Relaxed structures: P63/mmc GaS(0001) on Imma Zn2SnO4(101) [spinel (111)]

6 cells of GaS(0001) on 2 of Zn2SnO4(101), with [1-100] along [1-1-1]; the film is strained by +0.6% and −1.9% in the plane and +0.6% along its normal. The learned potential PET-MAD placed the film on the substrate, for up to three pairs of terminations. DFT then relaxed up to 6 Å on each side of the interface, with the rest of the substrate held and the rest of the film rigid, and the same atoms of each slab alone.

The interface (36 Ga, 80 O, 36 S, 20 Sn and 40 Zn atoms), relaxed in r2SCAN+rVV10:
212
Lattice="-2.939 5.3651 0 -9.2958 -5.3651 0 0 0 60.48" pbc="T T F"
Zn -8.636 -0.339 7.108
Zn -8.955 -3.844 7.943
Zn -5.716 1.658 7.92
O -8.888 -1.935 8.025
O -10.181 0.592 8
O -7.394 0.719 7.99
O -4.175 0.649 8.129
O -5.74 3.475 8.112
O -1.223 0.619 8.166
O -2.545 3.327 8.2
O -5.854 -1.99 8.261
Zn -4.16 4.213 9.087
Sn -4.255 -1.083 9.201
Sn -2.668 1.545 9.205
Sn -10.418 -1.152 9.298
Sn -8.783 1.63 9.28
Zn -7.268 -1.124 9.447
O -8.858 -0.188 10.337
O -10.462 -2.86 10.447
O -2.789 -0.178 10.408
O -7.302 2.487 10.434
O -4.04 2.52 10.42
O -7.276 -2.903 10.464
O -11.836 -0.321 10.457
O -5.735 -0.325 10.476
Zn -8.883 -3.858 11.085
Zn -5.608 1.558 11.054
Zn -5.777 -1.985 11.738
Zn -2.704 3.379 11.7
Zn -8.966 -0.125 12.427
Zn -2.848 -0.125 12.427
O -8.915 -3.779 13.046
O -10.571 -1.108 13.035
O -7.317 -1.101 13.04
O -4.454 -1.108 13.035
O -5.736 1.586 13.046
O -8.874 1.756 13.035
O -2.757 1.756 13.035
O -4.139 4.264 13.04
Zn -10.49 -2.845 14.194
Sn -7.432 -2.845 14.194
Sn -11.96 -0.163 14.194
Sn -5.843 -0.163 14.194
Zn -7.312 2.52 14.194
Sn -4.253 2.52 14.194
O -5.949 -1.912 15.342
O -10.485 0.775 15.348
O -4.368 0.775 15.348
O -2.77 3.453 15.342
O -8.928 -2.082 15.353
O -7.231 0.782 15.353
O -1.114 0.782 15.353
O -5.75 3.283 15.353
Zn -8.837 -0.201 15.961
Zn -2.72 -0.201 15.961
Zn -9.027 -3.712 16.655
Zn -5.848 1.653 16.655
Zn -6.038 -1.859 17.35
Zn -2.86 3.506 17.35
O -10.508 -2.835 17.963
O -7.644 -2.842 17.958
O -8.927 -0.148 17.969
O -2.809 -0.148 17.969
O -12.065 0.022 17.958
O -5.947 0.022 17.958
O -7.329 2.53 17.963
O -4.466 2.523 17.958
Sn -9.033 -1.897 19.117
Zn -10.502 0.786 19.117
Sn -7.444 0.786 19.117
Zn -4.385 0.786 19.117
Sn -1.326 0.786 19.117
Sn -5.854 3.468 19.117
O -9.139 -3.646 20.265
O -10.421 -0.952 20.276
O -7.558 -0.959 20.271
O -4.304 -0.952 20.276
O -8.94 1.549 20.276
O -2.822 1.549 20.276
O -5.96 1.719 20.265
O -4.379 4.406 20.271
Zn -5.91 -1.935 20.884
Zn -2.731 3.43 20.884
Zn -9.039 -0.081 21.579
Zn -2.921 -0.081 21.579
Zn -9.229 -3.593 22.273
Zn -6.05 1.772 22.273
O -5.999 -1.882 22.893
O -9.137 -1.712 22.882
O -3.02 -1.712 22.882
O -10.52 0.796 22.886
O -7.656 0.789 22.882
O -4.402 0.796 22.886
O -1.538 0.789 22.882
O -2.821 3.483 22.893
Sn -10.634 -0.949 24.04
Zn -7.575 -0.949 24.04
Sn -4.516 -0.949 24.04
Sn -9.044 1.734 24.04
Sn -2.927 1.734 24.04
Zn -4.397 4.417 24.04
O -10.748 -2.693 25.195
O -7.494 -2.686 25.199
O -12.13 -0.185 25.199
O -6.013 -0.185 25.199
O -9.151 -0.015 25.188
O -3.033 -0.015 25.188
O -7.57 2.672 25.195
O -4.316 2.679 25.199
Zn -5.914 1.699 25.787
Zn -9.1 -3.675 25.878
Zn -6.155 -1.829 26.494
Zn -2.868 3.563 26.533
Zn -3.062 0.053 27.144
Zn -9.271 0.019 27.173
O -6.226 -3.469 27.789
O -10.839 -0.935 27.844
O -7.603 -0.931 27.803
O -4.669 -0.916 27.757
O -6.005 1.752 27.831
O -3.011 1.89 27.786
O -4.407 4.443 27.802
O -9.178 -3.611 27.881
Zn -4.664 -2.683 28.833
Sn -6.096 -0.044 28.903
Sn -4.472 2.702 28.903
Sn -9.277 -5.351 29.059
Sn -7.693 -2.699 29.053
Zn -10.731 -2.667 29.164
O -6.123 -1.761 29.986
O -3.054 3.588 30.047
O -7.764 -4.441 30.145
O -7.453 0.935 30.145
O -1.42 0.919 30.145
O -6.01 3.432 30.134
O -9.148 -1.894 30.172
O -4.681 0.961 30.157
Zn -9.102 -0.048 30.288
Zn -3.001 -0.023 30.296
Zn -6.165 1.857 31.215
S -9.143 -3.616 33.074
S -6.05 -1.818 33.127
S -2.864 3.543 33.098
S -9.073 -0.035 33.16
S -2.956 -0.029 33.17
S -5.981 1.766 33.439
Ga -7.137 -3.59 34.218
Ga -10.122 -1.855 34.202
Ga -0.848 -0.012 34.206
Ga -4.088 -1.7 34.319
Ga -7.085 -0.131 34.301
Ga -3.794 1.817 34.29
Ga -7.106 -3.598 36.671
Ga -10.118 -1.813 36.664
Ga -4.01 -1.792 36.728
Ga -7.031 -0.03 36.72
Ga -0.899 -0.018 36.666
Ga -3.908 1.774 36.714
S -9.149 -3.609 37.777
S -6.05 -1.821 37.777
S -9.069 -0.032 37.777
S -2.952 -0.032 37.777
S -5.97 1.756 37.777
S -2.872 3.545 37.777
S -7.095 -3.59 40.952
S -10.113 -1.801 40.952
S -3.996 -1.801 40.952
S -7.015 -0.013 40.952
S -0.897 -0.013 40.952
S -3.916 1.775 40.952
Ga -9.142 -3.603 42.037
Ga -6.043 -1.815 42.037
Ga -9.062 -0.026 42.037
Ga -2.945 -0.026 42.037
Ga -5.963 1.762 42.037
Ga -2.865 3.55 42.037
Ga -9.146 -3.601 44.475
Ga -6.047 -1.813 44.475
Ga -9.066 -0.025 44.475
Ga -2.949 -0.025 44.475
Ga -5.967 1.764 44.475
Ga -2.869 3.552 44.475
S -7.098 -3.588 45.56
S -10.117 -1.8 45.56
S -4 -1.8 45.56
S -7.018 -0.011 45.56
S -0.901 -0.011 45.56
S -3.92 1.777 45.56
S -9.147 -3.606 48.737
S -6.048 -1.817 48.737
S -9.067 -0.029 48.737
S -2.95 -0.029 48.737
S -5.968 1.76 48.737
S -2.87 3.548 48.737
Ga -7.098 -3.592 49.818
Ga -10.116 -1.804 49.818
Ga -3.999 -1.804 49.818
Ga -7.018 -0.015 49.818
Ga -0.9 -0.015 49.818
Ga -3.919 1.773 49.818
Ga -7.097 -3.593 52.262
Ga -10.116 -1.805 52.262
Ga -3.999 -1.805 52.262
Ga -7.017 -0.017 52.262
Ga -0.9 -0.017 52.262
Ga -3.919 1.772 52.262
S -9.144 -3.606 53.351
S -6.045 -1.817 53.351
S -9.064 -0.029 53.351
S -2.947 -0.029 53.351
S -5.965 1.759 53.351
S -2.867 3.548 53.351

The strained slab of P63/mmc GaS(0001) alone (36 Ga and 36 S atoms), relaxed in r2SCAN+rVV10:
72
Lattice="-2.939 5.3651 0 -9.2958 -5.3651 0 0 0 33.6" pbc="T T F"
S -9.139 -3.619 6.706
S -6.04 -1.831 6.705
S -9.058 -0.042 6.706
S -2.942 -0.041 6.707
S -5.959 1.746 6.707
S -2.861 3.536 6.707
Ga -7.092 -3.606 7.795
Ga -10.11 -1.818 7.796
Ga -3.993 -1.817 7.796
Ga -7.012 -0.03 7.796
Ga -0.895 -0.029 7.795
Ga -3.913 1.759 7.796
Ga -7.091 -3.604 10.238
Ga -10.11 -1.815 10.239
Ga -3.992 -1.815 10.238
Ga -7.011 -0.026 10.238
Ga -0.894 -0.027 10.238
Ga -3.913 1.762 10.239
S -9.14 -3.616 11.321
S -6.042 -1.828 11.321
S -9.06 -0.04 11.321
S -2.943 -0.04 11.321
S -5.962 1.749 11.321
S -2.863 3.537 11.321
S -7.086 -3.597 14.496
S -10.105 -1.809 14.496
S -3.987 -1.809 14.496
S -7.006 -0.021 14.496
S -0.889 -0.021 14.496
S -3.908 1.768 14.496
Ga -9.133 -3.611 15.581
Ga -6.034 -1.822 15.581
Ga -9.053 -0.034 15.581
Ga -2.936 -0.034 15.581
Ga -5.955 1.755 15.581
Ga -2.856 3.543 15.581
Ga -9.137 -3.609 18.019
Ga -6.039 -1.821 18.019
Ga -9.057 -0.032 18.019
Ga -2.94 -0.032 18.019
Ga -5.959 1.756 18.019
Ga -2.86 3.545 18.019
S -7.09 -3.595 19.104
S -10.108 -1.807 19.104
S -3.991 -1.807 19.104
S -7.01 -0.019 19.104
S -0.893 -0.019 19.104
S -3.911 1.77 19.104
S -9.138 -3.613 22.28
S -6.04 -1.825 22.28
S -9.058 -0.036 22.28
S -2.941 -0.036 22.28
S -5.96 1.752 22.28
S -2.861 3.54 22.28
Ga -7.089 -3.599 23.362
Ga -10.108 -1.811 23.362
Ga -3.99 -1.811 23.362
Ga -7.009 -0.023 23.362
Ga -0.892 -0.023 23.362
Ga -3.91 1.766 23.362
Ga -7.089 -3.601 25.805
Ga -10.107 -1.813 25.805
Ga -3.99 -1.813 25.805
Ga -7.009 -0.024 25.805
Ga -0.891 -0.024 25.805
Ga -3.91 1.764 25.805
S -9.135 -3.613 26.895
S -6.037 -1.825 26.895
S -9.056 -0.036 26.895
S -2.938 -0.036 26.895
S -5.957 1.752 26.895
S -2.858 3.54 26.895
